Relaxed structures: P-3m1 PdTe2(0001) on P63/mmc Ru(0001)

4 cells of PdTe2(0001) on 9 of Ru(0001), with [1-210] along [11-20]; the film is strained by −0.2% and −0.2% in the plane and +0.4% along its normal. The learned potential PET-MAD placed the film on the substrate, for up to three pairs of terminations. DFT then relaxed up to 6 Å on each side of the interface, with the rest of the substrate held and the rest of the film rigid, and the same atoms of each slab alone.

The interface (12 Pd, 54 Ru and 24 Te atoms), relaxed in r2SCAN+rVV10:
90
Lattice="8.0975 0 0 -4.0488 7.0126 0 0 0 40.32" pbc="T T F"
Ru 0.001 1.557 7.198
Ru 2.7 1.557 7.198
Ru 5.399 1.557 7.198
Ru -1.349 3.895 7.198
Ru 1.35 3.895 7.198
Ru 4.05 3.895 7.198
Ru -2.698 6.232 7.198
Ru 0.001 6.232 7.198
Ru 2.7 6.232 7.198
Ru 1.35 0.779 9.25
Ru 4.049 0.779 9.25
Ru 6.748 0.779 9.25
Ru 0 3.117 9.25
Ru 2.699 3.117 9.25
Ru 5.399 3.117 9.25
Ru -1.349 5.455 9.25
Ru 1.35 5.455 9.25
Ru 4.049 5.455 9.25
Ru -0.001 1.557 11.402
Ru 2.699 1.557 11.402
Ru 5.398 1.557 11.402
Ru -1.35 3.895 11.402
Ru 1.349 3.895 11.402
Ru 4.048 3.895 11.402
Ru -2.7 6.232 11.402
Ru -0.001 6.232 11.402
Ru 2.699 6.232 11.402
Ru 1.377 0.765 13.572
Ru 4.065 0.769 13.554
Ru 6.787 0.768 13.552
Ru 0.03 3.098 13.573
Ru 2.724 3.098 13.571
Ru 5.426 3.108 13.556
Ru -1.329 5.432 13.556
Ru 1.378 5.424 13.552
Ru 4.083 5.433 13.554
Ru 5.417 1.555 15.625
Ru 0.012 6.217 15.624
Ru 2.716 6.222 15.619
Ru 0.023 1.556 15.707
Ru 2.703 1.556 15.716
Ru -1.329 3.882 15.69
Ru 1.362 3.875 15.707
Ru 4.051 3.883 15.692
Ru -2.688 6.234 15.691
Ru 4.091 0.752 17.666
Ru 6.751 0.75 17.674
Ru 5.41 3.107 17.726
Ru -1.335 5.448 17.724
Ru 4.058 5.448 17.706
Ru 1.374 5.464 17.673
Ru 1.37 0.772 17.835
Ru 0.025 3.1 17.84
Ru 2.714 3.099 17.838
Te -2.683 4.673 19.926
Te 3.28 1.234 20.057
Te -0.625 1.255 20.074
Te 1.31 4.606 20.079
Pd 1.327 0.026 21.503
Pd 5.362 0.033 21.475
Pd 3.349 3.529 21.507
Pd -0.69 3.525 21.563
Te 3.352 5.869 22.824
Te 5.368 2.373 22.88
Te -0.713 5.869 22.879
Te 1.33 2.358 23.012
Te -0.67 1.176 25.241
Te 3.379 1.176 25.241
Te -2.694 4.683 25.241
Te 1.355 4.683 25.241
Pd 1.355 0.008 26.614
Pd 5.403 0.008 26.614
Pd -0.67 3.514 26.614
Pd 3.379 3.514 26.614
Te 1.355 2.345 27.987
Te 5.403 2.345 27.987
Te -0.67 5.852 27.987
Te 3.379 5.852 27.987
Te -0.671 1.174 30.453
Te 3.378 1.174 30.453
Te -2.695 4.68 30.453
Te 1.354 4.68 30.453
Pd 1.355 0.006 31.799
Pd 5.403 0.006 31.799
Pd -0.67 3.512 31.799
Pd 3.379 3.512 31.799
Te 1.354 2.344 33.172
Te 5.403 2.344 33.172
Te -0.671 5.85 33.172
Te 3.378 5.85 33.172

The strained slab of P-3m1 PdTe2(0001) alone (12 Pd and 24 Te atoms), relaxed in r2SCAN+rVV10:
36
Lattice="8.0975 0 0 -4.0488 7.0126 0 0 0 26.88" pbc="T T F"
Te -0.666 1.18 6.882
Te 3.382 1.18 6.882
Te -2.691 4.686 6.882
Te 1.358 4.686 6.882
Pd 1.358 0.01 8.255
Pd 5.407 0.01 8.255
Pd -0.666 3.516 8.255
Pd 3.383 3.516 8.255
Te 1.357 2.349 9.601
Te 5.406 2.349 9.601
Te -0.667 5.855 9.601
Te 3.382 5.855 9.601
Te -0.663 1.181 12.067
Te 3.385 1.181 12.067
Te -2.688 4.687 12.067
Te 1.361 4.687 12.067
Pd 1.361 0.012 13.44
Pd 5.41 0.012 13.44
Pd -0.663 3.519 13.44
Pd 3.385 3.519 13.44
Te 1.361 2.35 14.813
Te 5.41 2.35 14.813
Te -0.663 5.856 14.813
Te 3.386 5.856 14.813
Te -0.664 1.178 17.278
Te 3.384 1.178 17.278
Te -2.689 4.685 17.278
Te 1.36 4.685 17.278
Pd 1.361 0.011 18.625
Pd 5.41 0.011 18.625
Pd -0.663 3.517 18.625
Pd 3.385 3.517 18.625
Te 1.36 2.348 19.998
Te 5.409 2.348 19.998
Te -0.664 5.855 19.998
Te 3.385 5.855 19.998
